Relaxed crystal structures

Rh2WO7 (Pmm2), relaxed in r2SCAN+rVV10:
{"group": "Pmm2", "cell": {"a": 3.243, "b": 6.164, "c": 6.065}, "sites": [["Rh", "1a", 0, 0, 0], ["Rh", "1c", 0.5, 0, 0.4946], ["W", "1b", 0, 0.5, 0.2834], ["O", "1c", 0.5, 0, 0.1872], ["O", "1c", 0.5, 0, 0.8067], ["O", "1d", 0.5, 0.5, 0.4219], ["O", "2g", 0, 0.203, 0.4835], ["O", "2g", 0, 0.3104, 0.0557]]}

Rh2WO7 (P-1), relaxed in r2SCAN+rVV10:
{"group": "P-1", "cell": {"a": 5.321, "b": 4.659, "c": 8.983, "alpha": 105.6, "beta": 93.16, "gamma": 90.19}, "sites": [["Rh", "1a", 0, 0, 0], ["Rh", "1e", 0.5, 0.5, 0], ["Rh", "2i", 0.1951, 0.6498, 0.2825], ["W", "2i", 0.6948, 0.1669, 0.3188], ["O", "2i", 0.1865, 0.3799, 0.0755], ["O", "2i", 0.6888, 0.207, 0.0799], ["O", "2i", 0.508, 0.7899, 0.2082], ["O", "2i", -0.0085, 0.9344, 0.2094], ["O", "2i", 0.8992, 0.4899, 0.3493], ["O", "2i", 0.4035, 0.3615, 0.3479], ["O", "2i", 0.7518, 0.0868, 0.501]]}

Rh2WO7 (P21/c), relaxed in r2SCAN+rVV10:
{"group": "P2_1/c", "cell": {"a": 9.749, "b": 4.636, "c": 10.056, "beta": 97.94}, "sites": [["W", "4e", 0.1397, -0.0186, 0.2682], ["Rh", "4e", 0.2976, 0.0074, 0.5632], ["Rh", "4e", 0.4314, 0.0006, 0.8549], ["O", "4e", 0.8527, 0.3338, 0.0583], ["O", "4e", 0.005, 0.2682, 0.3123], ["O", "4e", 0.1793, 0.3031, 0.626], ["O", "4e", 0.3013, 0.3002, 0.8897], ["O", "4e", 0.4485, 0.3134, 0.1844], ["O", "4e", 0.582, 0.3063, 0.4761], ["O", "4e", 0.7205, 0.3034, 0.7643]]}

Rh2WO7 (P21), relaxed in r2SCAN+rVV10:
{"group": "P2_1", "cell": {"a": 5.288, "b": 4.707, "c": 34.981, "beta": 94.23}, "sites": [["Rh", "2a", 0.7499, 0.0016, 0], ["Rh", "2a", 0.4449, 0.0018, 0.0714], ["Rh", "2a", 0.9454, 0.5015, 0.0714], ["Rh", "2a", 0.1395, 0.0018, 0.143], ["Rh", "2a", 0.6407, 0.5017, 0.1427], ["Rh", "2a", 0.8307, 0.0037, 0.2145], ["Rh", "2a", 0.3397, 0.5, 0.2137], ["Rh", "2a", 0.0359, 0.5006, 0.2833], ["W", "2a", 0.5375, -0.0006, 0.2941], ["W", "2a", 0.6489, -0.0144, 0.4012], ["W", "2a", 0.1438, 0.4887, 0.3831], ["W", "2a", 0.7526, -0.0105, 0.5095], ["O", "2a", 0.9463, 0.3278, 0.02], ["O", "2a", 0.4463, 0.1755, 0.02], ["O", "2a", 0.2489, 0.6753, 0.0514], ["O", "2a", 0.7486, 0.8276, 0.0514], ["O", "2a", 0.6412, 0.3281, 0.0913], ["O", "2a", 0.141, 0.1753, 0.0914], ["O", "2a", 0.9449, 0.6747, 0.1228], ["O", "2a", 0.4444, 0.8289, 0.1228], ["O", "2a", 0.3346, 0.3302, 0.1625], ["O", "2a", 0.8338, 0.1732, 0.1627], ["O", "2a", 0.6433, 0.6714, 0.1942], ["O", "2a", 0.1413, 0.8315, 0.1945], ["O", "2a", 0.0248, 0.3394, 0.2324], ["O", "2a", 0.525, 0.1692, 0.2339], ["O", "2a", 0.3482, 0.6828, 0.2658], ["O", "2a", 0.8295, 0.8258, 0.2661], ["O", "2a", 0.7413, 0.3069, 0.3002], ["O", "2a", 0.2436, 0.1794, 0.3002], ["O", "2a", 0.5969, 0.847, 0.34], ["O", "2a", 0.094, 0.6404, 0.3373], ["O", "2a", 0.934, 0.1825, 0.3788], ["O", "2a", 0.4424, 0.2965, 0.3786], ["O", "2a", 0.3486, 0.7967, 0.4062], ["O", "2a", 0.8603, 0.6801, 0.406], ["O", "2a", 0.1994, 0.3544, 0.4442], ["O", "2a", 0.6974, 0.1214, 0.4476], ["O", "2a", 0.5479, 0.6797, 0.4865], ["O", "2a", 0.0368, 0.7958, 0.4867]]}

Rh2WO7 (Pc), relaxed in r2SCAN+rVV10:
{"group": "Pc", "cell": {"a": 34.715, "b": 4.738, "c": 5.301, "beta": 93.86}, "sites": [["Rh", "2a", 0, 0.7501, 0.75], ["Rh", "2a", 0.0716, 0.7499, 0.441], ["Rh", "2a", 0.1433, 0.7496, 0.133], ["Rh", "2a", 0.2144, 0.75, 0.8236], ["Rh", "2a", 0.7141, 0.2694, 0.4811], ["Rh", "2a", 0.7851, 0.7523, 0.6768], ["Rh", "2a", 0.8568, 0.7495, 0.3682], ["Rh", "2a", 0.9284, 0.75, 0.059], ["W", "2a", 0.29, 0.7409, 0.5076], ["W", "2a", 0.3963, 0.7607, 0.6911], ["W", "2a", 0.5042, 0.7378, 0.7959], ["W", "2a", 0.6119, 0.2378, 0.4063], ["O", "2a", 0.02, 0.0756, 0.9456], ["O", "2a", 0.0516, 0.4239, 0.2457], ["O", "2a", 0.0917, 0.0763, 0.6364], ["O", "2a", 0.1234, 0.4229, 0.9385], ["O", "2a", 0.1632, 0.0783, 0.3265], ["O", "2a", 0.195, 0.4216, 0.6306], ["O", "2a", 0.2366, 0.0878, 0.014], ["O", "2a", 0.2683, 0.4244, 0.3321], ["O", "2a", 0.3015, 0.0673, 0.7346], ["O", "2a", 0.3363, 0.6129, 0.6071], ["O", "2a", 0.3762, 0.9411, 0.9598], ["O", "2a", 0.4026, 0.5682, 0.3672], ["O", "2a", 0.4439, 0.8801, 0.7226], ["O", "2a", 0.484, 0.4418, 0.5661], ["O", "2a", 0.5102, 0.0663, 0.975], ["O", "2a", 0.5518, 0.3815, 0.3294], ["O", "2a", 0.5914, 0.9428, 0.1735], ["O", "2a", 0.6183, 0.5662, 0.5825], ["O", "2a", 0.6593, 0.1105, 0.4366], ["O", "2a", 0.6956, 0.4337, 0.775], ["O", "2a", 0.7332, 0.0737, 0.1798], ["O", "2a", 0.7663, 0.4183, 0.4884], ["O", "2a", 0.805, 0.0783, 0.8703], ["O", "2a", 0.8369, 0.4223, 0.1743], ["O", "2a", 0.8767, 0.0768, 0.5625], ["O", "2a", 0.9085, 0.4237, 0.8642], ["O", "2a", 0.9484, 0.0757, 0.2545], ["O", "2a", 0.98, 0.4243, 0.5545]]}

Rh2WO7 (P21/c), relaxed in r2SCAN+rVV10:
{"group": "P2_1/n", "cell": {"a": 5.322, "b": 4.655, "c": 17.345, "beta": 93.33}, "sites": [["Rh", "4e", 0.4923, 0.7608, 0.7513], ["Rh", "4e", 0.6968, 0.2627, 0.8904], ["W", "4e", 0.1954, 0.7599, 0.9102], ["O", "4e", 0.6893, 0.1002, 0.7873], ["O", "4e", 0.1874, 0.9258, 0.7906], ["O", "4e", 0.0099, 0.4424, 0.8539], ["O", "4e", 0.4911, 0.5845, 0.8545], ["O", "4e", 0.4016, 0.0657, 0.9243], ["O", "4e", 0.9042, 0.9408, 0.9241], ["O", "4e", 0.2518, 0.5857, 0.0011]]}

Rh2WO7 (P21/c), relaxed in r2SCAN+rVV10:
{"group": "P2_1/c", "cell": {"a": 35.358, "b": 4.683, "c": 5.335, "beta": 93.71}, "sites": [["Rh", "4e", 0.0353, 0, 0.8468], ["Rh", "4e", 0.1059, 0.0002, 0.5403], ["Rh", "4e", 0.1767, -0.0005, 0.2342], ["Rh", "4e", 0.2468, 0.0041, 0.9275], ["W", "4e", 0.3238, 0.9873, 0.6278], ["W", "4e", 0.4355, 0.0285, 0.7696], ["O", "4e", 0.0153, 0.6763, 0.6483], ["O", "4e", 0.0553, 0.3236, 0.0453], ["O", "4e", 0.0859, 0.6767, 0.3414], ["O", "4e", 0.1259, 0.3235, 0.739], ["O", "4e", 0.1567, 0.6751, 0.0367], ["O", "4e", 0.1965, 0.3246, 0.4314], ["O", "4e", 0.2273, 0.6764, 0.7297], ["O", "4e", 0.2676, 0.3295, 0.1245], ["O", "4e", 0.2992, 0.6821, 0.4323], ["O", "4e", 0.3332, 0.3054, 0.852], ["O", "4e", 0.3669, 0.8332, 0.7032], ["O", "4e", 0.4101, 0.2137, 0.0327], ["O", "4e", 0.4396, 0.7853, 0.489], ["O", "4e", 0.479, 0.173, 0.8047]]}

Rh2WO7 (P21), relaxed in r2SCAN+rVV10:
{"group": "P2_1", "cell": {"a": 5.302, "b": 4.689, "c": 17.399, "beta": 93.93}, "sites": [["Rh", "2a", 0.0522, -0.001, 0.3575], ["Rh", "2a", 0.2511, 0.5006, 0.4994], ["Rh", "2a", 0.3575, 1, 0.2171], ["Rh", "2a", 0.4388, 0.0024, 0.6441], ["W", "2a", 0.1434, 0.9987, 0.8039], ["W", "2a", 0.2518, 0.9838, 0.0165], ["O", "2a", 0.0452, 0.1818, 0.2527], ["O", "2a", 0.0465, 0.295, 0.9714], ["O", "2a", 0.0557, 0.8293, 0.4604], ["O", "2a", 0.1334, 0.1683, 0.6833], ["O", "2a", 0.1498, 0.6783, 0.1836], ["O", "2a", 0.2018, 0.8433, 0.896], ["O", "2a", 0.2508, 0.3298, 0.396], ["O", "2a", 0.2511, 0.6709, 0.6034], ["O", "2a", 0.3011, 0.1395, 0.1086], ["O", "2a", 0.3474, 0.3061, 0.8166], ["O", "2a", 0.3664, 0.8376, 0.3196], ["O", "2a", 0.4429, 0.1718, 0.5399], ["O", "2a", 0.4362, 0.8246, 0.7479], ["O", "2a", 0.462, 0.6786, 0.0282]]}
